Relaxed point defects in Cu2Al2Si5Se6S4 (C2)

Each is one defect in a periodic cell, named by the atoms that it adds and removes. Nearby atoms may have rearranged, and its site needn't be the most stable one. Unless it was free, the lattice is the bulk crystal's, which may come from another functional.

Si in place of one Cu atom (Al6Cu5S12Se18Si16, charge -1), loosely relaxed in r2SCAN+rVV10:
57
Lattice="0 10.4149 0 -8.0013 0 -7.9577 -8.0096 5.2074 7.9504" pbc="T T T"
Si -6.742 1.37 -6.445
Se -8.081 2.87 -5.403
Se -8.136 7.744 -5.41
S -5.591 10.466 -5.183
Si -9.582 10.635 -4.064
Cu -4.018 1.198 -3.953
Al -6.538 3.95 -3.982
Al -7.164 9.374 -3.952
Cu -9.396 6.353 -3.9
Cu -4.054 6.435 -3.947
Al -11.545 9.188 -3.831
Se -10.505 12.742 -2.932
Se -5.45 7.968 -2.712
S -13.25 10.309 -2.714
S -13.234 5.057 -2.582
S -7.887 5.176 -2.647
S -2.728 5.166 -2.617
Se -5.398 2.473 -2.469
Se -10.729 7.491 -2.268
S -7.975 10.286 -2.008
Si -6.663 6.512 -1.454
Si -11.987 11.573 -1.543
Si -3.934 3.869 -1.399
Si -14.521 14.251 -1.372
Si -9.299 8.873 -1.124
Se -2.6 2.554 -0.104
Se -2.54 7.436 -0.069
Se -13.191 12.899 -0.085
Si -15.956 5.206 -0.034
Si -5.312 5.202 0.005
Se -8.094 12.983 0.018
Se -8.014 7.451 0.128
Se -13.348 7.674 0.066
Si -10.696 10.363 0.052
Si -1.466 9.041 1.169
Si -6.751 3.851 1.348
Si -12.128 9.074 1.401
Si -3.944 6.477 1.47
Si -9.366 11.743 1.474
S -2.986 10.313 1.908
Se -5.318 12.812 2.388
Se -10.67 7.658 2.472
S -7.895 5.137 2.632
S -13.314 10.414 2.561
S -2.74 5.122 2.663
Se -5.188 7.881 2.744
S -8.134 10.423 2.661
Se -10.736 13.15 2.657
Al -4.096 3.793 3.867
Al -9.486 9.113 3.933
Cu -6.51 6.318 3.985
Cu -6.655 11.606 3.971
Al -9.155 14.309 4.025
S -10.544 5.19 5.268
Se -7.902 7.882 5.258
Se -7.996 12.854 5.52
Si -9.298 6.508 6.443

Si in place of one Cu atom (Al6Cu5S12Se18Si16, charge -3), loosely relaxed in r2SCAN+rVV10:
57
Lattice="0 10.4149 0 -8.0013 0 -7.9577 -8.0096 5.2074 7.9504" pbc="T T T"
Si -9.4 9.021 -6.562
Si -6.694 1.277 -6.515
Se -8.007 7.638 -5.377
S -5.428 10.34 -5.355
Se -8.041 2.561 -5.245
S -10.721 5.15 -5.232
Al -6.454 3.903 -4.12
Al -6.75 9.094 -3.987
Cu -9.361 6.395 -3.863
Al -11.993 3.909 -3.812
Al -11.699 9.474 -3.67
S -7.748 5.184 -2.741
Se -5.145 7.845 -2.676
Se -5.322 2.47 -2.575
S -2.645 5.093 -2.611
S -7.926 10.289 -2.549
Se -10.669 7.681 -2.354
Se -10.382 3.089 -2.328
Si -11.036 11.338 -2.07
Si -6.506 6.42 -1.498
Si -3.881 3.803 -1.415
Si -9.034 8.946 -1.329
Si -13.042 10.924 -1.035
Se -2.739 2.355 -0.08
Se -13.377 7.528 -0.074
Si -10.302 10.37 -0.074
Si -5.186 5.155 0.018
Se -7.809 7.533 -0.03
Se -2.516 7.536 0.044
Si -0.062 10.377 -0.024
Se -13.802 12.825 0.032
Se -7.67 12.745 0.08
Si -12.329 9.445 0.793
Si -6.539 3.782 1.414
Si -9.134 11.625 1.44
Si -3.91 6.494 1.527
Se -10.775 7.797 2.218
Se -10.651 13.038 2.442
S -7.875 5.111 2.454
S -2.547 10.363 2.506
S -13.329 10.466 2.451
Se -5.144 12.839 2.649
Se -5.181 7.907 2.739
S -8.06 10.324 2.725
Cu -11.96 6.464 3.778
Al -9.581 8.989 3.807
Al -9.209 14.336 3.834
Cu -6.625 6.351 3.887
Cu -11.913 11.503 3.88
Cu -6.675 11.613 3.984
S -10.649 15.526 5.113
Se -8.089 7.737 5.237
S -5.859 9.908 5.19
S -5.43 5.136 5.39
Se -8.13 12.913 5.37
Si -9.454 6.364 6.415
Si -6.71 14.273 6.543

Si in place of one Cu atom (Al6Cu5S12Se18Si16, charge +2, atomic moments summing to 0.5 μB), loosely relaxed in r2SCAN+rVV10:
57
Lattice="0 10.4149 0 -8.0013 0 -7.9577 -8.0096 5.2074 7.9504" pbc="T T T"
Si -7.999 10.383 -7.955
Si -6.684 1.3 -6.501
Se -7.961 7.582 -5.503
Se -8.08 2.865 -5.408
S -5.509 10.452 -5.224
Si -9.212 11.414 -4.171
Cu -9.344 6.387 -3.96
Al -6.822 9.056 -4.027
Cu -3.993 1.195 -3.931
Al -6.48 3.95 -3.869
Cu -4.012 6.307 -3.908
Al -11.959 8.955 -3.839
Se -10.528 12.892 -2.815
S -13.283 10.347 -2.654
S -13.311 5.077 -2.563
S -7.922 5.171 -2.633
Se -5.308 7.899 -2.594
S -2.722 5.103 -2.491
S -8.177 10.252 -2.542
Se -5.412 2.403 -2.427
Se -10.764 7.509 -2.388
Si -12.011 11.582 -1.458
Si -6.692 6.484 -1.437
Si -14.573 14.22 -1.366
Si -3.952 3.79 -1.32
Si -9.39 8.909 -1.235
Se -13.147 12.97 -0.062
Se -2.699 2.386 -0.014
Si -5.35 5.167 0.019
Se -13.398 7.729 0.043
Se -7.994 7.666 0.036
Se -2.739 7.727 0.02
Se -8.048 12.846 0.038
Si -10.701 10.358 0.075
Si -1.37 8.963 1.331
Si -6.769 3.795 1.355
Si -12.113 9.024 1.428
Si -4.018 6.489 1.475
Si -9.347 11.685 1.516
Se -5.325 12.779 2.428
Se -10.656 7.621 2.48
S -7.972 5.09 2.569
Se -5.443 7.862 2.632
S -2.711 10.246 2.613
S -13.328 10.365 2.586
S -2.784 5.181 2.668
S -8.139 10.363 2.713
Se -10.748 13.06 2.683
Al -4.191 3.866 3.849
Cu -6.648 6.251 3.991
Al -9.516 9.08 3.991
Cu -6.705 11.608 3.992
Al -9.182 14.271 4.028
Se -7.956 7.821 5.316
S -10.581 15.546 5.283
Se -8.042 12.817 5.559
Si -9.37 6.453 6.476

Si in place of one Cu atom (Al6Cu5S12Se18Si16, charge -2, atomic moments summing to 0.4 μB), relaxed in r2SCAN+rVV10:
57
Lattice="0 10.4149 0 -8.0013 0 -7.9577 -8.0096 5.2074 7.9504" pbc="T T T"
Si -9.39 9.021 -6.576
Si -6.696 1.317 -6.513
Se -7.986 7.656 -5.38
S -5.452 10.357 -5.367
S -10.722 5.152 -5.254
Se -8.06 2.579 -5.245
Al -6.479 3.901 -4.094
Al -6.781 9.129 -3.966
Cu -9.365 6.404 -3.896
Al -11.99 3.908 -3.834
Al -11.724 9.39 -3.757
S -7.751 5.22 -2.748
Se -5.161 7.88 -2.668
Se -5.349 2.469 -2.55
S -2.663 5.114 -2.6
S -13.393 5.112 -2.516
S -7.973 10.313 -2.517
Se -10.287 3.102 -2.426
Se -10.687 7.664 -2.38
Si -10.929 11.351 -2.235
Si -6.523 6.457 -1.494
Si -3.898 3.809 -1.406
Si -9.101 8.958 -1.317
Si -12.968 11.118 -1.319
Se -2.737 2.378 -0.072
Si -10.486 10.377 -0.109
Si -5.219 5.161 0.009
Se -2.512 7.543 0.03
Se -7.838 7.57 -0.025
Se -13.329 7.653 -0.015
Si -0.049 10.392 -0.023
Se -13.847 12.73 0.01
Se -7.736 12.763 0.06
Si -12.012 9.093 1.203
Si -6.577 3.779 1.406
Si -9.243 11.656 1.394
Si -3.909 6.483 1.498
Se -10.626 7.636 2.368
Se -10.704 13.089 2.438
S -7.871 5.119 2.484
S -13.226 10.364 2.457
S -2.554 10.355 2.489
Se -5.159 12.846 2.626
Se -5.201 7.879 2.709
S -8.116 10.36 2.666
Al -9.222 14.338 3.84
Cu -6.59 6.315 3.924
Cu -12.031 6.398 3.864
Al -9.496 9.046 3.902
Cu -11.92 11.549 3.888
Cu -6.71 11.623 3.944
S -5.852 9.907 5.11
S -10.647 15.518 5.154
Se -8.043 7.729 5.283
Se -8.141 12.908 5.363
Si -9.455 6.374 6.436
Si -6.721 14.259 6.549

Si in place of one Al atom (Al5Cu6S12Se18Si16, charge -1), relaxed in r2SCAN+rVV10:
57
Lattice="0 10.4149 0 -8.0013 0 -7.9577 -8.0096 5.2074 7.9504" pbc="T T T"
Si -9.375 9.01 -6.588
Si -6.668 1.242 -6.476
Se -7.942 7.613 -5.485
Se -8.071 2.647 -5.335
S -5.456 10.356 -5.262
Cu -4.032 1.195 -3.992
Al -6.513 3.859 -3.971
Cu -9.336 6.392 -3.977
Al -11.851 9.088 -3.968
Al -6.817 9.074 -3.976
Cu -9.313 11.493 -3.98
S -7.889 5.147 -2.698
S -13.223 10.379 -2.701
Se -10.59 2.634 -2.647
Se -5.272 7.829 -2.643
Se -5.406 2.396 -2.453
S -13.309 5.127 -2.548
S -2.785 5.128 -2.546
Se -10.732 7.615 -2.467
S -8.046 10.302 -2.53
Si -6.677 6.456 -1.474
Si -12.001 11.678 -1.466
Si -3.963 3.795 -1.345
Si -9.302 9.013 -1.344
Se -2.687 2.41 -0.072
Se -13.324 12.888 -0.069
Si -5.365 5.151 0.019
Se -13.309 7.595 0.037
Se -8.039 7.614 -0.046
Se -2.617 7.628 0.028
Si -10.674 10.391 0.015
Se -8.005 12.851 0.065
Si -6.77 3.795 1.403
Si -12.078 9.012 1.351
Si -3.997 6.478 1.453
Si -9.422 11.743 1.533
Se -10.634 7.652 2.487
S -13.343 10.302 2.509
S -2.613 10.309 2.548
Se -5.289 12.842 2.478
S -8.036 5.133 2.554
Se -5.39 7.887 2.604
S -8.143 10.357 2.645
S -2.782 5.175 2.673
Se -10.69 13.096 2.693
Cu -12.006 11.512 3.876
Cu -6.686 11.55 3.944
Al -4.129 3.88 3.967
Cu -6.673 6.343 3.992
Al -9.504 9.144 3.981
Si -8.457 4.64 4.689
S -10.543 5.17 5.171
Se -7.943 7.978 5.362
Se -8.076 12.856 5.383
Si -9.295 6.438 6.441
Si -6.643 14.241 6.557
Si -8.01 15.58 7.944

Si in place of one Se atom (Al6Cu6S12Se17Si16, charge +2), loosely relaxed in r2SCAN+rVV10:
57
Lattice="0 10.4149 0 -8.0013 0 -7.9577 -8.0096 5.2074 7.9504" pbc="T T T"
Si -6.671 1.254 -6.509
Se -7.956 7.62 -5.484
Se -8.089 2.641 -5.363
S -5.46 10.364 -5.294
Cu -4.025 1.153 -3.959
Al -6.541 3.854 -3.979
Cu -4.021 6.305 -3.976
Cu -9.316 6.358 -3.978
Al -11.808 9.029 -3.961
Al -6.827 9.099 -3.991
Cu -9.346 11.504 -4.005
Al -11.985 4.126 -3.788
S -7.894 5.137 -2.663
Se -10.562 2.657 -2.576
Se -5.271 7.871 -2.637
S -13.177 10.292 -2.576
S -8.043 10.359 -2.554
Se -5.417 2.385 -2.463
S -2.735 5.105 -2.529
S -13.235 5.357 -2.372
Se -10.675 7.608 -2.441
Si -6.673 6.483 -1.489
Si -3.967 3.772 -1.372
Si -9.242 9.035 -1.37
Si -11.98 11.706 -1.418
Si -14.459 14.269 -1.374
Se -2.749 2.37 -0.033
Si -5.313 5.179 -0.025
Se -13.369 7.677 0.017
Se -7.971 7.691 -0.04
Se -2.676 7.688 0.012
Si -10.669 10.346 0.004
Se -13.419 12.789 -0.013
Se -7.868 12.75 0.076
Si -6.832 3.938 1.297
Si -3.978 6.477 1.449
Si -12.107 9.008 1.362
Si -1.398 9.003 1.374
Si -9.398 11.721 1.446
S -8.091 5.325 2.343
Se -10.669 7.587 2.438
S -13.318 10.319 2.546
S -2.659 10.313 2.544
Se -10.871 13.095 2.503
S -2.729 5.144 2.622
Se -5.402 7.757 2.719
S -8.276 10.377 2.746
Se -5.592 13.129 2.94
Al -9.34 14.419 3.725
Cu -6.744 6.043 4.026
Al -9.607 8.998 4.008
Cu -6.674 11.094 4.008
Si -7.339 13.328 4.627
Se -7.991 7.784 5.296
S -10.59 15.491 5.264
Si -9.39 6.416 6.482
Si -8.022 15.544 7.923

Si in place of one Se atom (Al6Cu6S12Se17Si16, charge -2), loosely relaxed in r2SCAN+rVV10:
57
Lattice="0 10.4149 0 -8.0013 0 -7.9577 -8.0096 5.2074 7.9504" pbc="T T T"
Si -6.723 1.296 -6.543
Se -7.942 7.618 -5.459
Se -8.109 2.677 -5.332
S -5.491 10.426 -5.303
Al -6.518 3.879 -3.992
Cu -9.351 6.39 -3.966
Al -11.877 9.058 -3.992
Al -6.811 9.115 -4
Cu -9.338 11.488 -4
S -7.883 5.164 -2.696
S -13.23 10.365 -2.72
Se -10.603 2.618 -2.642
S -2.753 5.122 -2.563
Se -5.276 7.892 -2.618
Se -5.4 2.427 -2.5
S -13.318 5.068 -2.531
Se -10.739 7.626 -2.458
S -8.054 10.32 -2.542
Si -6.671 6.476 -1.473
Si -12.024 11.66 -1.479
Si -3.933 3.796 -1.367
Si -9.293 9.017 -1.355
Si -0.064 0.002 -0.056
Se -2.77 2.365 -0.074
Se -13.401 12.807 -0.058
Si -5.331 5.159 -0.01
Se -8.038 7.624 -0.037
Se -2.582 7.582 0.026
Se -13.413 7.76 0.013
Si -10.686 10.378 0.008
Se -8.006 12.856 0.008
Si -1.358 8.998 1.335
Si -6.738 3.805 1.352
Si -12.048 8.994 1.391
Si -3.98 6.458 1.458
Si -9.341 11.692 1.468
Se -5.288 12.82 2.447
Se -10.593 7.653 2.495
S -13.301 10.337 2.539
S -2.622 10.279 2.533
S -7.9 5.128 2.568
Se -5.405 7.797 2.632
Se -10.74 13.107 2.601
S -2.785 5.149 2.699
S -8.163 10.392 2.675
Cu -11.989 6.372 3.949
Al -4.158 3.847 3.956
Cu -12.017 11.544 3.958
Cu -6.69 11.595 3.95
Al -9.215 14.363 3.99
Cu -6.71 6.318 4.107
Al -9.348 8.996 4.128
S -10.614 15.537 5.279
Si -7.701 7.914 5.433
Se -8.056 12.861 5.45
Si -9.259 6.587 6.331
Si -6.636 14.249 6.588

Si in place of one Se atom (Al6Cu6S12Se17Si16, charge +1, atomic moments summing to 0.6 μB), relaxed in r2SCAN+rVV10:
57
Lattice="0 10.4149 0 -8.0013 0 -7.9577 -8.0096 5.2074 7.9504" pbc="T T T"
Si -6.664 1.25 -6.513
Se -7.946 7.613 -5.489
Se -8.074 2.652 -5.37
S -5.466 10.355 -5.286
Cu -4.029 1.131 -3.952
Al -6.526 3.862 -3.99
Cu -4.011 6.323 -3.989
Cu -9.321 6.358 -3.997
Al -11.779 9.052 -3.985
Al -6.831 9.09 -3.987
Cu -9.331 11.528 -4.002
Al -12.082 4.104 -3.822
S -7.892 5.131 -2.686
Se -10.592 2.667 -2.618
Se -5.28 7.862 -2.626
S -13.13 10.255 -2.562
S -8.045 10.357 -2.553
Se -5.412 2.396 -2.47
S -2.746 5.107 -2.545
Se -10.671 7.606 -2.467
S -13.278 5.38 -2.428
Si -6.688 6.466 -1.484
Si -3.974 3.784 -1.366
Si -9.25 9.028 -1.375
Si -11.982 11.722 -1.419
Si -14.487 14.28 -1.445
Se -2.751 2.387 -0.03
Si -5.328 5.176 0.002
Se -13.356 7.67 0.015
Se -7.995 7.668 -0.042
Se -2.616 7.655 -0.015
Si -10.661 10.366 -0.002
Se -13.365 12.872 -0.027
Se -7.887 12.805 0.091
Si -6.829 3.947 1.381
Si -3.962 6.491 1.432
Si -12.098 9.016 1.353
Si -1.374 9.001 1.353
Si -9.374 11.714 1.455
S -8.058 5.339 2.423
Se -10.698 7.567 2.436
S -13.312 10.331 2.535
S -2.614 10.326 2.525
Se -10.815 13.097 2.544
S -2.765 5.14 2.632
Se -5.362 7.87 2.617
S -8.254 10.265 2.644
Se -5.685 13.072 3.002
Al -9.244 14.382 3.806
Cu -6.674 6.322 3.97
Al -9.622 9.006 3.97
Cu -6.845 10.91 4.196
Si -7.427 13.07 4.751
Se -8.018 7.845 5.313
S -10.57 15.505 5.265
Si -9.385 6.427 6.491
Si -7.999 15.543 7.908

Si in place of one Se atom (Al6Cu6S12Se17Si16, charge -1, atomic moments summing to 0.4 μB), loosely relaxed in r2SCAN+rVV10:
57
Lattice="0 10.4149 0 -8.0013 0 -7.9577 -8.0096 5.2074 7.9504" pbc="T T T"
Si -9.357 8.989 -6.595
Si -6.693 1.271 -6.499
Se -7.937 7.614 -5.445
Se -8.082 2.661 -5.317
S -5.468 10.399 -5.273
Al -6.513 3.881 -3.968
Cu -9.347 6.385 -3.955
Al -11.858 9.064 -3.99
Al -6.815 9.11 -3.976
Cu -9.326 11.476 -3.993
Se -10.619 2.6 -2.659
S -7.88 5.164 -2.68
S -13.251 10.347 -2.736
S -2.758 5.163 -2.555
Se -5.276 7.888 -2.609
Se -5.382 2.425 -2.476
S -13.28 5.061 -2.49
Se -10.736 7.625 -2.454
S -8.049 10.324 -2.522
Si -6.669 6.478 -1.46
Si -12.046 11.649 -1.501
Si -3.936 3.817 -1.365
Si -14.621 14.227 -1.361
Si -9.301 9.023 -1.348
Se -2.733 2.421 -0.038
Si -5.33 5.164 0.004
Se -8.05 7.625 -0.036
Se -2.557 7.577 0.029
Se -13.388 7.695 0.021
Si -10.702 10.394 0
Si -0.032 10.388 -0.011
Se -13.407 12.781 -0.049
Se -8.027 12.918 0.002
Si -6.732 3.81 1.365
Si -12.082 9.018 1.369
Si -9.368 11.744 1.444
Si -3.952 6.45 1.455
Se -5.286 12.813 2.442
Se -10.635 7.671 2.478
S -13.323 10.339 2.535
S -2.614 10.291 2.531
S -7.877 5.141 2.598
Se -5.367 7.812 2.605
S -8.166 10.438 2.632
Se -10.761 13.142 2.605
S -2.767 5.142 2.701
Al -4.157 3.849 3.949
Cu -12.033 11.559 3.942
Cu -6.692 11.602 3.945
Cu -11.993 6.379 3.965
Al -9.439 9.121 4.021
Al -9.202 14.35 3.988
Cu -6.561 6.286 4.07
Si -7.88 7.747 5.174
S -10.597 15.546 5.284
Se -8.054 12.858 5.456
Si -9.32 6.526 6.436

Si in place of one S atom (Al6Cu6S11Se18Si16, charge +2), loosely relaxed in r2SCAN+rVV10:
57
Lattice="0 10.4149 0 -8.0013 0 -7.9577 -8.0096 5.2074 7.9504" pbc="T T T"
Si -8.012 10.321 -7.815
Si -9.394 8.937 -6.489
Si -6.686 1.263 -6.422
Se -7.92 7.578 -5.397
Se -8.044 2.616 -5.19
S -5.427 10.377 -5.242
Al -6.471 3.822 -3.861
Cu -9.319 6.343 -3.889
Al -11.895 9.07 -3.947
Al -6.807 9.081 -3.929
Cu -9.394 11.461 -3.937
S -7.838 5.124 -2.606
S -2.648 5.133 -2.588
Se -5.214 7.867 -2.613
Se -10.663 13.028 -2.596
S -13.402 5.095 -2.505
S -8.061 10.314 -2.524
Se -10.762 7.595 -2.434
Se -5.242 2.328 -2.301
Si -12.108 11.649 -1.487
Si -6.638 6.497 -1.438
Si -9.301 8.994 -1.371
Si -3.839 3.888 -1.304
Si -1.493 1.325 -0.999
Se -13.504 12.773 -0.056
Si -5.308 5.18 0.002
Se -13.479 7.659 -0.004
Se -7.997 7.678 -0.038
Si -10.724 10.351 -0.034
Se -7.972 12.767 -0.043
Se -2.589 7.573 0.086
Se -2.449 2.907 0.247
Si -6.664 3.699 1.254
Si -12.18 9.01 1.285
Si -9.354 11.652 1.401
Si -3.998 6.469 1.512
Se -10.625 7.599 2.296
S -7.882 5.06 2.363
Se -5.293 12.761 2.476
Se -10.789 13.069 2.496
Se -5.431 7.875 2.613
S -13.301 10.265 2.606
S -2.651 10.287 2.56
S -8.142 10.367 2.659
S -2.824 5.176 2.773
Al -9.167 14.266 3.74
Cu -6.524 6.126 3.822
Cu -12.091 6.591 3.85
Al -9.568 9.108 3.851
Cu -11.975 11.53 3.944
Al -4.197 3.839 3.99
Cu -6.769 11.644 4.001
Si -10.189 5.844 4.905
Se -8.271 7.395 5.04
S -5.326 10.341 5.261
Se -8.196 12.923 5.453
Si -6.687 14.229 6.595

Si in place of one S atom (Al6Cu6S11Se18Si16, charge -2), loosely relaxed in r2SCAN+rVV10:
57
Lattice="0 10.4149 0 -8.0013 0 -7.9577 -8.0096 5.2074 7.9504" pbc="T T T"
Si -6.646 1.208 -6.489
Se -8.05 7.64 -5.586
Se -8.015 2.629 -5.305
S -5.463 10.36 -5.224
Cu -9.346 6.398 -4.012
Al -11.854 9.092 -3.995
Al -6.877 9.05 -4.048
Cu -9.331 11.521 -3.97
Al -6.481 3.87 -3.945
Cu -4.058 1.086 -3.817
S -7.927 5.144 -2.739
Se -5.34 7.818 -2.677
S -13.196 10.35 -2.676
Se -10.613 2.659 -2.627
S -13.411 5.09 -2.566
S -2.718 5.163 -2.591
S -8.063 10.281 -2.558
Se -10.737 7.612 -2.496
Se -5.391 2.489 -2.37
Si -2.828 10.176 -2.428
Si -6.715 6.426 -1.49
Si -11.997 11.666 -1.455
Si -9.302 8.985 -1.368
Si -3.877 3.867 -1.316
Se -2.858 7.919 -0.094
Se -2.468 2.713 0.014
Si -5.33 5.19 0.005
Se -8.069 7.587 -0.039
Si -10.659 10.353 0.012
Se -7.937 12.775 0.029
Se -13.326 12.866 -0.031
Se -13.269 7.598 0.065
Si -1.452 9.106 1.266
Si -6.716 3.788 1.356
Si -3.983 6.53 1.438
Si -12.021 8.974 1.399
Si -9.323 11.659 1.473
Se -5.243 12.81 2.425
S -7.962 5.035 2.549
S -13.306 10.297 2.516
S -2.643 10.37 2.549
Se -10.687 7.565 2.601
Se -5.418 7.869 2.642
Se -10.691 13.064 2.591
S -2.819 5.176 2.696
S -8.12 10.332 2.675
Cu -6.702 6.293 3.948
Cu -12.009 11.533 3.905
Cu -6.61 11.557 3.928
Al -4.171 3.869 3.956
Al -9.461 9.06 4.008
Al -9.244 14.325 4.129
Se -7.887 7.893 5.32
Se -7.979 12.734 5.471
Si -9.416 6.456 6.435
Si -6.652 14.197 6.584
Si -8.024 5.235 7.907

Si in place of one S atom (Al6Cu6S11Se18Si16, charge +1, atomic moments summing to 0.6 μB), loosely relaxed in r2SCAN+rVV10:
57
Lattice="0 10.4149 0 -8.0013 0 -7.9577 -8.0096 5.2074 7.9504" pbc="T T T"
Si -7.996 10.333 -7.817
Si -9.382 8.948 -6.495
Si -6.667 1.267 -6.422
Se -7.924 7.58 -5.404
Se -8.041 2.622 -5.203
S -5.429 10.379 -5.232
Cu -4.086 1.372 -4.064
Al -6.476 3.859 -3.881
Cu -9.336 6.361 -3.902
Al -11.878 9.072 -3.937
Al -6.804 9.08 -3.937
Cu -9.382 11.473 -3.937
S -13.281 10.354 -2.687
Se -10.645 2.646 -2.618
S -7.861 5.144 -2.628
S -2.661 5.135 -2.591
Se -5.226 7.866 -2.607
S -13.404 5.092 -2.512
S -8.063 10.305 -2.525
Se -10.763 7.593 -2.43
Se -5.302 2.4 -2.327
Si -12.061 11.675 -1.488
Si -6.655 6.49 -1.443
Si -9.308 8.993 -1.362
Si -3.86 3.893 -1.314
Si -1.487 1.272 -1.037
Si -5.313 5.184 0.007
Se -13.503 7.689 -0.021
Se -8.015 7.658 -0.029
Si -10.717 10.372 -0.033
Se -7.944 12.732 -0.032
Se -13.437 12.81 -0.048
Se -2.595 7.591 0.08
Se -2.464 2.866 0.201
Si -6.661 3.692 1.266
Si -12.196 9.052 1.267
Si -9.342 11.649 1.422
Si -4.002 6.48 1.509
Se -10.701 7.643 2.286
S -7.882 5.025 2.389
Se -5.273 12.754 2.472
Se -10.743 13.067 2.54
Se -5.426 7.883 2.626
S -13.33 10.316 2.578
S -2.641 10.288 2.565
S -8.146 10.345 2.673
S -2.822 5.183 2.757
Cu -6.535 6.133 3.825
Al -9.601 9.087 3.847
Al -9.128 14.245 3.843
Cu -11.982 11.532 3.941
Al -4.198 3.851 3.974
Cu -6.736 11.608 3.984
Si -10.251 5.737 4.921
Se -8.319 7.364 5.006
Se -8.132 12.84 5.49
Si -6.677 14.217 6.603

Si in place of one S atom (Al6Cu6S11Se18Si16, charge -1, atomic moments summing to 0.4 μB), loosely relaxed in r2SCAN+rVV10:
57
Lattice="0 10.4149 0 -8.0013 0 -7.9577 -8.0096 5.2074 7.9504" pbc="T T T"
Si -6.677 1.25 -6.49
Se -7.977 7.618 -5.516
Se -8.05 2.653 -5.306
S -5.489 10.366 -5.271
Al -6.502 3.888 -3.953
Cu -9.362 6.405 -4
Al -11.849 9.093 -3.978
Al -6.842 9.071 -4.003
Cu -9.336 11.511 -3.975
Cu -4.205 1.202 -3.904
S -7.925 5.168 -2.727
S -13.205 10.362 -2.682
Si -2.744 10.387 -2.72
Se -10.61 2.657 -2.632
S -13.405 5.097 -2.563
S -2.712 5.138 -2.585
Se -5.3 7.841 -2.638
Se -10.748 7.608 -2.478
S -8.065 10.295 -2.547
Se -5.444 2.501 -2.354
Si -6.706 6.444 -1.485
Si -12.002 11.675 -1.46
Si -9.302 8.987 -1.367
Si -3.889 3.856 -1.326
Se -2.53 2.66 0.035
Si -5.336 5.176 -0.008
Se -13.306 7.617 0.041
Se -8.064 7.599 -0.037
Se -2.68 7.675 0.014
Si -10.67 10.347 0.006
Si -0.015 10.412 -0.015
Se -7.936 12.766 0.03
Se -13.331 12.87 -0.032
Si -6.702 3.768 1.347
Si -1.396 9.036 1.336
Si -12.055 8.981 1.385
Si -4.029 6.507 1.464
Si -9.318 11.635 1.467
Se -5.253 12.792 2.448
S -7.928 5.045 2.53
S -13.307 10.312 2.525
S -2.625 10.332 2.539
Se -10.695 7.574 2.571
Se -5.42 7.893 2.63
Se -10.696 13.031 2.585
S -2.825 5.191 2.687
S -8.117 10.316 2.68
Cu -12.012 11.525 3.933
Cu -6.646 11.563 3.947
Al -4.174 3.867 3.957
Cu -6.689 6.308 3.956
Al -9.466 9.046 4.001
Al -9.184 14.267 4.036
Se -7.893 7.885 5.35
Se -8.01 12.749 5.499
Si -9.389 6.49 6.492
Si -6.641 14.207 6.588

Se in place of one Cu atom (Al6Cu5S12Se19Si15, charge +1), relaxed in r2SCAN+rVV10:
57
Lattice="0 10.4149 0 -8.0013 0 -7.9577 -8.0096 5.2074 7.9504" pbc="T T T"
Si -6.698 1.373 -6.505
Se -8.039 2.909 -5.552
Se -8.012 7.643 -5.448
S -5.516 10.449 -5.258
Al -6.517 3.914 -4.053
Cu -4.008 1.187 -3.967
Cu -9.368 6.36 -3.958
Al -6.772 9.069 -4.017
Al -11.889 9.076 -3.928
Se -9.702 11.153 -3.597
S -7.892 5.148 -2.717
S -13.269 10.388 -2.689
Se -5.286 7.85 -2.608
Se -5.423 2.447 -2.509
Se -10.7 2.758 -2.475
S -13.353 5.1 -2.495
S -2.682 5.112 -2.501
Se -10.737 7.602 -2.456
S -7.908 10.193 -2.315
Si -6.694 6.43 -1.469
Si -3.961 3.796 -1.379
Si -12.108 11.627 -1.375
Si -14.641 14.22 -1.339
Si -9.318 8.901 -1.236
Se -2.737 2.397 -0.054
Si -0.001 0.004 -0.001
Si -5.332 5.156 -0.001
Se -8.054 7.508 0.033
Se -13.213 7.578 0.025
Se -2.655 7.617 -0.003
Si -10.68 10.356 0.045
Se -13.433 12.829 0.028
Se -7.993 12.837 0.032
Si -1.383 8.991 1.29
Si -6.735 3.796 1.352
Si -12.052 8.988 1.397
Si -4.013 6.485 1.468
Si -9.339 11.689 1.489
S -2.858 10.223 2.318
Se -10.597 7.616 2.499
S -13.217 10.365 2.549
Se -5.3 12.815 2.475
S -7.94 5.093 2.564
Se -10.741 13.1 2.615
S -2.798 5.162 2.673
Se -5.426 7.833 2.66
S -8.129 10.377 2.694
Al -4.225 3.933 3.907
Cu -6.651 6.259 4.013
Al -9.476 9.083 3.995
Cu -11.937 11.531 4.01
Cu -6.718 11.625 3.989
Al -9.197 14.296 3.995
Se -7.931 7.839 5.35
S -10.586 15.563 5.26
Se -8.082 12.838 5.517
Si -9.376 6.463 6.469
